Relaxed structures: amorphous Mo55W34Al11

A learned potential made each cell by melting and quenching, and DFT then relaxed it at 0 K.

A cell of the glass, with its volume free (Al10Mo53W33), relaxed in r2SCAN:
96
Lattice="11.5603 0 0 0 11.5603 0 0 0 11.5603" pbc="T T T"
Mo 9.505 4.875 0.127
Al 2.189 8.655 0.192
W 6.306 0.917 0.491
Mo 4.58 10.092 0.661
Mo 10.857 0.573 0.841
Mo 6.34 8.156 0.902
Mo 1.875 6.079 0.995
Mo 5.071 5.306 1.051
Mo 7.918 10.486 1.063
W 11.394 3.158 1.171
Al 3.671 1.052 1.278
Mo 2.701 3.548 1.315
W 8.682 2.141 1.421
W 9.011 7.793 1.704
Mo 7.585 5.047 2.113
W 10.894 6.009 2.095
Mo 0.523 8.689 2.08
Mo 5.679 2.809 2.284
Mo 3.574 7.682 2.346
Mo 1.328 1.095 2.372
Mo 2.716 10.365 2.478
Al 9.947 10.232 2.689
W 5.308 11.39 3.02
Mo 9.766 4.001 3.156
Mo 7.783 0.415 3.264
Mo 3.565 4.983 3.385
W 6.015 6.988 3.383
W 0.877 3.65 3.495
W 10.363 1.314 3.608
W 7.645 9.141 3.576
Mo 3.345 2.236 3.822
W 1.478 6.485 3.759
Mo 7.867 2.904 4.198
W 10.8 8.111 4.226
W 8.439 6.357 4.263
Mo 4.811 9.119 4.343
Mo 0.404 10.82 4.28
Mo 5.897 4.512 4.423
W 2.081 8.861 4.611
W 5.649 1.655 4.973
W 10.961 5.41 5.052
Mo 1.225 1.395 5.323
W 3.927 6.817 5.303
Mo 9.318 10.291 5.398
Al 6.566 10.802 5.435
Mo 3.426 11.144 5.398
Mo 10.62 2.816 5.814
Mo 1.72 4.158 5.812
Mo 8.184 1.149 6.143
Mo 8.608 4.384 6.257
Mo 7.589 8.411 6.299
Al 3.421 1.999 6.497
Mo 4.266 4.571 6.504
Mo 1.267 6.804 6.487
Mo 9.808 7.284 6.47
Al 0.161 9.314 6.582
W 6.608 6.034 6.809
Al 10.866 0.263 6.905
Mo 6.415 3.053 7.119
Mo 2.855 9.072 7.145
Mo 5.338 9.175 7.109
Mo 5.205 0.324 7.645
W 7.769 10.824 8.017
Mo 0.694 2.413 8.078
W 10.703 4.602 8.096
Mo 4.119 6.825 8.148
W 9.295 1.997 8.248
W 2.131 4.729 8.244
Mo 2.26 0.202 8.271
Al 11.317 7.144 8.547
Mo 9.832 9.419 8.462
W 8.698 6.618 8.691
Mo 3.752 2.748 8.851
W 8.009 4.186 9.069
W 6.32 7.877 9.137
Mo 0.891 9.452 9.314
Mo 6.604 1.779 9.44
Mo 5.584 4.925 9.398
W 11.347 0.252 9.594
W 3.675 9.466 9.579
W 2.047 7.089 9.677
W 4.09 0.466 10.202
W 6.242 10.384 10.157
Mo 8.729 0.253 10.426
Mo 10.328 2.6 10.428
W 0.461 4.809 10.502
W 8.404 8.869 10.532
Al 3.2 4.883 10.612
Mo 1.708 2.128 10.843
Mo 7.417 6.307 11.068
Mo 4.383 7.287 11.066
Mo 10.909 7.281 11.08
Mo 4.633 2.846 11.209
W 1.777 11.158 11.345
Al 7.082 3.609 11.489
Mo 10.66 9.736 11.516

A cell of the glass, with its volume free (Al12Mo55W34), relaxed in r2SCAN:
101
Lattice="11.739 0 0 0 11.739 0 0 0 11.739" pbc="T T T"
Mo 0.876 1.414 0.099
Mo 9.301 9.612 0.067
Al 10.384 5.097 0.163
Mo 6.688 8.709 0.17
Mo 6.256 4.043 0.281
W 1.279 3.901 0.548
Mo 2.904 6.414 0.648
W 7.383 11.261 0.701
Mo 10.342 2.678 0.861
Mo 3.12 11.565 0.949
W 0.45 6.521 1.309
Mo 7.844 1.971 1.355
W 10.228 0.089 1.541
Mo 4.089 4.18 1.475
Mo 11.437 9.016 1.497
Mo 5.238 1.533 1.721
Al 8.519 4.515 1.787
Mo 9.209 7.186 1.821
W 2.292 9.114 1.881
W 4.677 7.933 1.976
Mo 5.169 10.457 2.13
W 2.593 2.05 2.33
Mo 6.709 6.302 2.274
Mo 0.894 11.427 2.512
W 7.299 9.129 2.733
W 0.086 2.147 2.902
W 11.023 4.779 2.926
Al 8.232 11.725 3.227
Mo 9.225 2.417 3.432
Mo 6.476 3.687 3.384
Mo 1.865 4.395 3.359
W 9.922 9.697 3.365
W 4.342 5.758 3.462
Mo 1.634 7.002 3.606
Al 3.333 11.469 3.715
W 10.824 7.315 4.085
W 6.091 1.028 4.201
Mo 3.506 8.654 4.373
W 0.825 9.651 4.387
Mo 4.204 3.279 4.538
Mo 8.629 4.877 4.562
Mo 8.309 7.487 4.656
W 10.596 0.158 4.838
Mo 5.859 7.686 4.791
Mo 1.384 1.034 5.002
Mo 11.091 3.311 5.238
Mo 5.284 10.321 5.201
Mo 8.052 10.178 5.254
Mo 8.556 1.507 5.741
Mo 0.346 5.751 5.678
W 3.388 5.825 5.763
Mo 6.328 5.398 5.991
Mo 4.27 1.077 6.05
Al 2.775 10.516 6.163
Mo 1.83 3.308 6.268
Mo 1.538 8.049 6.44
Mo 10.231 8.89 6.38
W 6.42 2.752 6.494
W 9.411 6.308 6.83
W 0.255 10.731 6.893
W 6.643 0.017 7.012
Mo 4.193 8.243 7.049
W 6.996 8.877 7.141
W 11.098 1.742 7.249
Mo 4.039 3.553 7.502
Mo 8.828 3.872 7.516
Al 2.127 0.935 7.588
Mo 9.339 11.016 7.687
Mo 11.473 4.467 7.799
Mo 2.112 5.557 7.932
Mo 4.563 10.513 8.193
Al 4.835 5.962 8.256
Mo 11.58 7.429 8.346
Mo 8.184 1.662 8.585
W 7.384 6.033 8.699
Mo 1.95 9.793 8.693
Al 5.021 1.34 8.761
Al 8.734 8.271 9.111
W 6.161 3.753 9.159
Mo 0.099 0.464 9.317
W 1.739 2.887 9.387
Al 9.835 5.608 9.414
Mo 5.922 8.231 9.442
Mo 3.001 7.382 9.474
Mo 10.792 9.787 9.453
Mo 7.388 10.771 9.532
W 2.795 0.163 10.026
W 10.936 3.132 9.953
W 3.522 4.652 10.262
W 0.755 5.63 10.297
W 9.493 0.615 10.735
Mo 8.459 3.599 10.699
Al 6.68 1.608 10.808
Al 10.483 7.487 11.032
Mo 1.158 8.259 10.985
Mo 5.196 11.248 10.987
W 3.795 2.259 11.323
Mo 5.233 6.422 11.282
W 7.957 6.38 11.259
W 3.745 9.13 11.263
Mo 0.795 10.693 11.405

A cell of the glass, with its volume free (Al12Mo56W35), relaxed in r2SCAN:
103
Lattice="11.8331 0 0 0 11.8331 0 0 0 11.8331" pbc="T T T"
W 11.819 1.779 0.168
W 5.781 5.711 0.43
Mo 10.977 9.126 0.369
Mo 7.227 11.62 0.525
Mo 6.65 2.397 0.89
W 0.542 6.701 1.022
Mo 6.919 8.513 1.039
Al 8.417 4.284 1.08
W 9.731 6.608 1.434
Mo 1.995 9.155 1.411
Mo 2.373 11.79 1.547
Mo 2.561 2.653 1.715
W 5.076 10.59 1.68
Mo 11.504 11.101 1.675
Mo 9.388 1.618 1.8
Mo 11.314 3.909 1.781
W 4.395 7.714 1.844
W 8.924 10.019 2.003
Mo 2.564 5.296 2.327
Mo 4.892 1.394 2.376
Al 5.077 4.207 2.489
Mo 6.963 6.241 2.798
Mo 0.277 1.272 2.858
Mo 7.561 0.258 3.104
Mo 11.299 8.676 3.181
Mo 6.298 9.05 3.448
Mo 9.199 4.591 3.542
W 11.592 5.814 3.47
Mo 1.945 7.78 3.612
Mo 8.979 7.792 3.609
Mo 7.062 2.735 3.705
Mo 3.639 9.802 3.814
Al 1.189 10.644 3.768
Al 1.105 3.368 3.952
Mo 2.794 0.97 4.124
Mo 9.994 2.043 4.244
W 10.246 11.16 4.218
W 4.509 6.845 4.453
Mo 3.917 3.37 4.619
W 5.384 0.283 4.874
Mo 6.438 4.951 4.982
W 2.083 5.483 5.023
Mo 7.852 10.137 5.319
Mo 0.594 0.851 5.532
Mo 0.014 7.167 5.645
Al 7.156 7.521 5.597
W 8.047 0.823 5.729
Mo 9.194 5.924 5.728
W 5.242 9.353 5.819
Al 8.494 3.424 5.971
Mo 11.194 4.33 5.988
Mo 9.812 8.588 6.003
Mo 0.525 9.789 6.108
W 5.913 2.572 6.277
Mo 2.953 10.898 6.315
Mo 2.886 7.892 6.456
W 1.537 3.099 6.614
Mo 3.515 1.516 6.914
W 10.47 1.913 6.924
Mo 4.047 4.742 6.958
Al 10.137 11.133 7.083
Al 5.354 7.008 7.341
Mo 1.382 5.662 7.459
Mo 6.051 11.764 7.516
Mo 6.919 4.674 7.619
Mo 7.097 9.257 7.904
Mo 0.991 0.5 8.115
W 10.454 6.077 8.101
W 7.823 1.892 8.203
Mo 0.3 8 8.175
W 4.555 9.41 8.409
Al 9.549 8.798 8.511
Mo 7.927 6.796 8.591
W 2.021 9.816 8.617
Al 9.385 3.823 8.703
Mo 4.961 2.761 8.815
W 0.201 3.506 9.004
W 3.163 7.188 9.068
W 3.721 11.818 9.168
W 2.832 4.308 9.392
W 8.355 11.353 9.378
Mo 10.825 1.325 9.474
Mo 11.287 10.289 9.479
W 5.232 5.444 9.633
W 0.746 5.929 10.011
Al 6.341 1.213 10.258
W 2.184 1.879 10.275
Mo 7.17 3.893 10.347
Al 5.794 7.866 10.386
Mo 6.012 10.455 10.418
W 10.374 7.298 10.554
W 1.199 8.384 10.771
Mo 8.396 9.148 10.828
Mo 8.81 2.031 11.015
W 1.236 11.28 11.031
Mo 10.461 4.433 11.11
Mo 3.635 9.52 11.13
Mo 8.019 6.358 11.194
Mo 9.973 11.48 11.51
W 4.242 0.687 11.709
Mo 4.392 3.458 11.697
W 3.185 6.437 11.656
W 1.489 4.149 11.772

A cell of the glass, with its volume free (Al10Mo54W33), relaxed in r2SCAN:
97
Lattice="11.5935 0 0 0 11.5935 0 0 0 11.5935" pbc="T T T"
Al 1.073 10.061 0.002
W 8.375 8.015 0.086
W 5.956 9.491 0.088
Al 9.607 4.02 0.524
Mo 0.915 5.652 0.613
Mo 7.251 2.32 0.914
W 5.091 3.983 0.886
Mo 3.373 10.969 0.953
Mo 11.322 7.829 1.121
Mo 5.702 7.009 1.275
Mo 9.906 1.44 1.418
Mo 10.225 10.108 1.4
Mo 5.802 0.033 1.532
W 0.518 3.074 1.475
W 2.563 7.855 1.49
Mo 3.354 2.113 1.744
Mo 8.936 6.316 1.886
W 0.824 0.511 2.016
W 2.786 4.96 2.321
Mo 7.757 9.219 2.363
Mo 4.579 9.189 2.476
Mo 1.127 9.698 2.798
Mo 8.154 0.255 2.883
Al 6.547 4.995 2.982
Mo 11.063 5.207 2.966
Mo 8.832 3.483 3.063
Mo 6.172 2.151 3.17
W 3.585 0.234 3.545
Al 1.145 7.188 3.592
W 10.212 8.284 3.58
W 1.733 2.564 3.719
Al 6.244 7.671 3.924
Mo 10.32 10.892 3.901
W 10.671 1.923 4.088
Mo 3.752 6.554 4.197
W 4.33 3.779 4.325
W 5.829 10.671 4.303
W 8.507 6.377 4.47
W 2.925 9.161 4.56
W 1.294 0.142 4.884
Mo 1.404 4.877 4.852
Mo 7.977 9.476 5.111
Al 10.248 4.287 5.209
Mo 7.44 3.64 5.301
Mo 8.176 0.773 5.471
W 5.577 1.399 5.573
W 10.963 6.789 5.621
Mo 5.883 5.702 5.74
W 0.5 9.27 5.758
Mo 3.096 2.085 6.01
W 4.921 8.504 6.09
Mo 10.728 0.057 6.439
Mo 0.586 2.622 6.357
Mo 2.004 7.05 6.375
W 3.821 10.948 6.456
W 2.983 4.724 6.874
Al 8.972 5.625 6.953
Mo 9.532 8.947 7.033
Mo 9.567 2.626 7.1
W 6.688 10.801 7.12
Mo 5.204 3.554 7.213
W 7.02 7.704 7.234
W 1.768 0.334 7.61
Mo 0.037 4.861 7.621
Mo 7.297 1.946 7.781
Mo 2.522 8.969 7.946
Mo 4.346 6.702 8.177
Mo 11.457 7.491 8.197
W 4.723 1.142 8.3
Mo 6.896 5.17 8.411
W 9.095 11.439 8.518
Mo 11.314 1.639 8.693
Mo 5.111 9.522 8.734
Mo 0.205 10.279 8.716
Mo 2.34 2.772 8.817
Al 8.713 7.021 9.152
W 9.28 4.26 9.281
Mo 1.795 5.488 9.401
Mo 7.667 9.419 9.38
Mo 4.394 4.378 9.578
W 3.146 11.113 9.732
W 6.561 3.085 9.968
Mo 6.441 0.231 10.072
Mo 6.147 7.255 10.051
Mo 8.869 1.889 10.292
W 1.363 7.826 10.275
Mo 10.237 9.128 10.284
Mo 0.055 3.461 10.443
W 10.585 6.143 10.567
Al 10.776 0.142 10.834
Mo 3.69 8.684 10.844
Mo 4.315 1.758 10.94
W 1.62 1.223 11.07
Mo 3.72 6.156 11.333
Al 2.552 3.735 11.389
Mo 7.295 5.342 11.421
Mo 8.267 11.084 11.589

A cell of the glass, with its volume free (Al12Mo56W35), relaxed in r2SCAN:
103
Lattice="11.8224 0 0 0 11.8224 0 0 0 11.8224" pbc="T T T"
Mo 9.549 6.353 0.149
Mo 4.749 6.141 0.246
Mo 8.298 0.316 0.332
Mo 5.538 0.325 0.732
Mo 5.48 3.405 0.654
Al 1.551 9.384 0.748
W 4.383 9.163 0.786
Mo 8.634 3.226 1.018
Mo 11.488 4.005 1.17
Mo 0.72 6.388 1.238
Mo 7.239 5.438 1.519
W 6.841 9.99 1.648
Mo 3.165 11.449 1.598
W 10.57 1.358 1.733
Mo 1.699 1.938 1.913
W 11.025 8.625 1.925
W 2.781 4.237 2.06
W 8.352 7.894 2.068
Mo 2.985 7.09 2.171
Al 5.707 7.552 2.366
Mo 9.414 10.54 2.429
Mo 0.446 11.286 2.42
Mo 10.088 5.791 2.547
Mo 4.665 1.741 2.744
Mo 7.721 0.821 2.766
W 6.976 3.166 3.239
W 4.939 5.11 3.17
Mo 2.246 9.473 3.357
Mo 9.655 3.254 3.523
Mo 5.067 10.44 3.546
W 0.591 4.534 3.827
W 7.638 5.825 4.04
Mo 0.284 7.113 4.013
Al 2.671 0.302 4.133
Al 0.509 1.962 4.088
W 10.256 0.563 4.295
Mo 9.575 8.014 4.336
W 3.147 2.916 4.414
Mo 6.978 8.541 4.475
Al 4.194 8.041 4.609
W 11.397 9.943 4.751
Mo 7.982 10.868 4.782
Mo 2.964 5.55 4.88
Al 10.172 5.507 5.133
W 5.497 0.483 5.274
W 5.546 3.548 5.367
Mo 8.055 1.602 5.458
W 1.699 8.288 5.818
W 10.708 2.981 5.94
Mo 5.758 6.228 5.878
Mo 8.145 4.05 6.016
W 3.365 10.401 5.963
Mo 0.917 0.751 6.433
Al 1.652 3.278 6.494
W 0.728 5.658 6.455
W 10.822 7.721 6.608
Mo 8.207 6.891 6.684
Mo 5.76 9.038 6.701
Mo 3.626 1.451 6.805
Mo 8.905 9.495 6.758
Mo 10.15 0.145 6.913
Mo 3.536 6.933 7.112
W 0.457 10.116 7.259
Mo 4.113 4.291 7.423
Mo 7.427 11.588 7.461
W 6.173 2.061 7.58
W 10.22 5.144 7.811
Mo 8.956 2.276 8.149
Mo 5.026 10.974 8.118
Al 2.878 9.09 8.32
W 11.609 3 8.433
Mo 7.402 4.472 8.409
Al 2.411 11.583 8.442
Mo 0.674 7.456 8.567
Mo 6.241 6.633 8.666
Mo 1.79 4.845 8.851
Mo 7.51 9.095 8.93
W 2.415 2.26 9.008
Mo 10.338 9.535 9.011
Mo 11.643 0.443 9.138
Al 3.927 6.09 9.521
Mo 9.122 6.927 9.516
Al 8.913 11.648 9.639
W 4.85 1.207 9.71
Mo 4.914 8.472 9.817
Mo 4.898 3.787 9.898
W 0.978 9.924 9.938
Mo 9.611 4.041 10.266
Mo 7.356 2.126 10.39
W 11.774 5.54 10.498
W 3.495 10.581 10.719
W 6.413 10.671 10.665
Mo 2.303 7.561 10.778
Mo 10.294 1.705 10.943
Al 0.796 2.926 10.939
W 7.212 5.022 10.867
Mo 11.344 8.095 11.127
Mo 2.634 4.746 11.401
W 1.258 0.327 11.468
W 8.861 9.32 11.48
W 6.784 7.758 11.563
Mo 10.863 10.877 11.738
W 3.361 1.957 11.801
